Relaxed crystal structures

Sc2(CO3)3 (R-3c), relaxed in HSE06:
{"group": "R-3c", "cell": {"a": 7.937, "c": 20.997}, "sites": [["Sc", "12c", 0, 0, 0.1733], ["C", "18e", 0.3502, 0, 0.25], ["O", "18e", 0.1876, 0, 0.25], ["O", "36f", 0.4753, 0.0938, 0.2076]]}

In2(CO3)3 (R-3c), relaxed in HSE06:
{"group": "R-3c", "cell": {"a": 7.618, "c": 22.2}, "sites": [["In", "12c", 0, 0, 0.1764], ["C", "18e", 0.3667, 0, 0.25], ["O", "18e", 0.196, 0, 0.25], ["O", "36f", 0.4826, 0.0688, 0.205]]}

Sb5O6Cl3 (R-3c), relaxed in HSE06:
{"group": "R-3c", "cell": {"a": 10.939, "c": 16.605}, "sites": [["Sb", "12c", 0, 0, 0.1338], ["Sb", "18e", 0.36, 0, 0.25], ["Cl", "18e", 0.7355, 0, 0.25], ["O", "36f", 0.5515, 0.154, 0.2576]]}

Sb5O6Cl3 (R-3), relaxed in HSE06:
{"group": "R-3", "cell": {"a": 10.366, "c": 47.096}, "sites": [["Sb", "6c", 0, 0, 0.0696], ["Sb", "6c", 0, 0, 0.3633], ["Sb", "18f", 0.3286, 0.0021, 0.2921], ["Cl", "18f", 0.711, 0.0203, 0.3241], ["O", "18f", 0.532, 0.1521, 0.2839], ["O", "18f", 0.3493, 0.8341, 0.2812]]}

B5O6Br3 (R-3c), relaxed in HSE06:
{"group": "R-3c", "cell": {"a": 8.704, "c": 24.147}, "sites": [["B", "12c", 0, 0, 0.0828], ["B", "18e", 0.4486, 0, 0.25], ["Br", "18e", 0.2286, 0, 0.25], ["O", "36f", 0.6054, 0.1547, 0.251]]}

B5O6Cl3 (R-3c), relaxed in HSE06:
{"group": "R-3c", "cell": {"a": 8.642, "c": 22.998}, "sites": [["B", "12c", 0, 0, 0.0824], ["B", "18e", 0.4437, 0, 0.25], ["Cl", "18e", 0.2403, 0, 0.25], ["O", "36f", 0.6033, 0.1538, 0.2514]]}

B3As2O6F3 (R-3c), relaxed in HSE06:
{"group": "R-3c", "cell": {"a": 8.99, "c": 20.197}, "sites": [["As", "12c", 0, 0, 0.1438], ["B", "18e", 0.467, 0, 0.25], ["F", "18e", 0.3184, 0, 0.25], ["O", "36f", 0.6159, 0.1436, 0.2342]]}

Ga2(CO3)3 (R-3c), relaxed in HSE06:
{"group": "R-3c", "cell": {"a": 7.305, "c": 20.5}, "sites": [["Ga", "12c", 0, 0, 0.1774], ["C", "18e", 0.3691, 0, 0.25], ["O", "18e", 0.1918, 0, 0.25], ["O", "36f", 0.4957, 0.0809, 0.203]]}

La2(CO3)3 (R-3c), relaxed in HSE06:
{"group": "R-3c", "cell": {"a": 8.734, "c": 23.604}, "sites": [["La", "12c", 0, 0, 0.1684], ["C", "18e", 0.3332, 0, 0.25], ["O", "18e", 0.1854, 0, 0.25], ["O", "36f", 0.4482, 0.0879, 0.2125]]}

La2(CO3)3 (R-3c), relaxed in HSE06:
{"group": "R-3c", "cell": {"a": 7.245, "c": 26.443}, "sites": [["La", "12c", 0, 0, 0.1477], ["C", "18e", 0.3226, 0, 0.25], ["O", "18e", 0.4989, 0, 0.25], ["O", "36f", 0.2751, 0.0712, 0.211]]}

Bi2(CO3)3 (R-3c), relaxed in HSE06:
{"group": "R-3c", "cell": {"a": 7.204, "c": 25.964}, "sites": [["Bi", "12c", 0, 0, 0.1554], ["C", "18e", 0.3246, 0, 0.25], ["O", "18e", 0.4984, 0, 0.25], ["O", "36f", 0.2729, 0.0691, 0.2099]]}

Sc2Ge3O9 (R-3c), relaxed in HSE06:
{"group": "R-3c", "cell": {"a": 5.703, "c": 34.824}, "sites": [["Sc", "12c", 0, 0, 0.166], ["Ge", "18e", 0.3285, 0, 0.25], ["O", "18e", 0.6478, 0, 0.25], ["O", "36f", 0.3196, 0.0329, 0.1994]]}

Sc2Ti3O9 (R-3c), relaxed in HSE06:
{"group": "R-3c", "cell": {"a": 5.782, "c": 35.852}, "sites": [["Sc", "12c", 0, 0, 0.1665], ["Ti", "18e", 0.3319, 0, 0.25], ["O", "18e", 0.6468, 0, 0.25], ["O", "36f", 0.3171, 0.0388, 0.199]]}

Ba3Te2O9 (R-3c), relaxed in HSE06:
{"group": "R-3c", "cell": {"a": 10.174, "c": 14.431}, "sites": [["Ba", "18e", 0.3387, 0, 0.25], ["Te", "12c", 0, 0, 0.1506], ["O", "18e", 0.8583, 0, 0.25], ["O", "36f", -0.0023, 0.163, 0.0948]]}
